Relaxed surfaces of CoCO3 (R-3c)

Miller indices refer to the conventional cell with roughly a = 4.7 Å, c = 14.9 Å. A slab's termination, or an adsorbate's site, needn't be the most stable one. Unless it was free, the lattice is the bulk crystal's, which may come from another functional.

A (10-14) slab (8 C, 8 Co and 24 O atoms), relaxed in r2SCAN:
40
Lattice="4.6548 0 0 0 7.295 0 0 0 23.7022" pbc="T T F"
O 0.728 1.59 7.057
O 3.927 5.238 7.057
C 0.063 2.436 7.711
O 3.417 2.455 7.664
O 1.237 6.102 7.664
C 4.592 6.083 7.711
Co 2.295 0.597 7.858
Co 2.359 4.245 7.858
O 0.665 3.318 8.475
O 3.99 6.965 8.475
O 1.67 0.991 9.777
O 2.985 4.638 9.777
C 2.325 1.822 10.507
O 3.61 1.821 10.476
Co 0.02 3.636 10.466
O 1.044 5.469 10.476
C 2.329 5.469 10.507
Co 4.635 7.283 10.466
O 1.693 2.649 11.257
O 2.962 6.297 11.257
O 0.635 0.321 12.445
O 4.02 3.969 12.445
C 0.002 1.148 13.195
O 3.372 1.149 13.226
Co 2.347 2.982 13.237
O 1.283 4.797 13.226
C 4.653 4.796 13.195
Co 2.308 6.629 13.237
O 0.657 1.98 13.925
O 3.997 5.627 13.925
O 2.992 3.3 15.227
O 1.663 6.947 15.227
Co 0.032 2.373 15.844
Co 4.623 6.02 15.844
C 2.265 0.534 15.991
O 3.565 0.515 16.038
O 1.09 4.163 16.038
C 2.39 4.182 15.991
O 1.6 1.38 16.645
O 3.055 5.027 16.645
